Relaxed surfaces of MoN4Mg3 (P-62m)

Miller indices refer to the conventional cell with roughly a = 5.1 Å, c = 10.8 Å. A slab's termination, or an adsorbate's site, needn't be the most stable one. Unless it was free, the lattice is the bulk crystal's, which may come from another functional.

A (0001) slab (18 Mg, 6 Mo and 24 N atoms), relaxed in r2SCAN with the first 18 atoms held:
48
Lattice="5.1976 0 0 0 9.0026 0 0 0 25.1754" pbc="T T F"
N 3.507 0 11.325
N 0.845 1.464 11.325
N 3.444 3.037 11.325
N 0.908 4.501 11.325
N 3.444 5.966 11.325
N 0.845 7.538 11.325
Mo 0 0 12.588
Mo 2.599 1.5 12.588
Mo 0 3.001 12.588
Mo 2.599 4.501 12.588
Mo 0 6.002 12.588
Mo 2.599 7.502 12.588
N 3.507 0 13.85
N 0.845 1.464 13.85
N 3.444 3.037 13.85
N 0.908 4.501 13.85
N 3.444 5.966 13.85
N 0.845 7.538 13.85
Mg 0.878 1.683 7.731
Mg 0.878 7.319 7.731
Mg 3.366 0 7.794
N 0.371 4.501 7.971
N 0.011 0 8.475
N 0.113 3.364 8.602
N 0.113 5.638 8.602
N 2.581 1.604 8.701
N 2.581 7.398 8.701
Mg 1.681 0 9.87
Mg 4.243 1.517 9.885
Mg 4.243 7.485 9.885
Mg 1.74 2.895 10.031
Mg 1.74 6.107 10.031
Mg 4.412 4.501 10.115
Mg 1.813 0 15.06
Mg 4.339 1.606 15.144
Mg 4.339 7.397 15.144
Mg 1.644 2.984 15.29
Mg 4.28 4.501 15.305
Mg 1.644 6.019 15.29
N 5.18 2.897 16.475
N 5.18 6.106 16.475
N 2.712 1.137 16.573
N 2.712 7.866 16.573
N 2.61 4.501 16.7
N 2.97 0 17.204
Mg 3.477 2.818 17.445
Mg 0.767 4.501 17.382
Mg 3.477 6.185 17.445

A (0001) slab (9 Mg, 3 Mo and 12 N atoms, net moment 0.7 μB), relaxed in r2SCAN with the first 12 atoms held:
24
Lattice="5.1976 0 0 -2.5988 4.5013 0 0 0 23.7993" pbc="T T F"
Mg 2.91 0 9.949
Mg 1.144 1.981 9.949
Mg -1.455 2.52 9.949
N 0 0 10.546
N 2.599 1.5 11.368
N 0 3.001 11.368
Mg 1.893 0 12.608
Mg -0.947 1.64 12.608
Mg 1.652 2.862 12.608
N 3.507 0 13.984
N 0.845 1.464 13.984
N -1.753 3.037 13.984
Mg 1.679 0 7.466
Mg -0.84 1.454 7.466
Mg 1.759 3.047 7.466
N 2.599 1.5 8.445
N 0 3.001 8.445
N 0 0 9.298
Mo 0 0 15.287
Mo 2.599 1.5 15.346
Mo 0 3.001 15.346
N 3.467 0 16.355
N 0.865 1.499 16.355
N -1.733 3.002 16.355
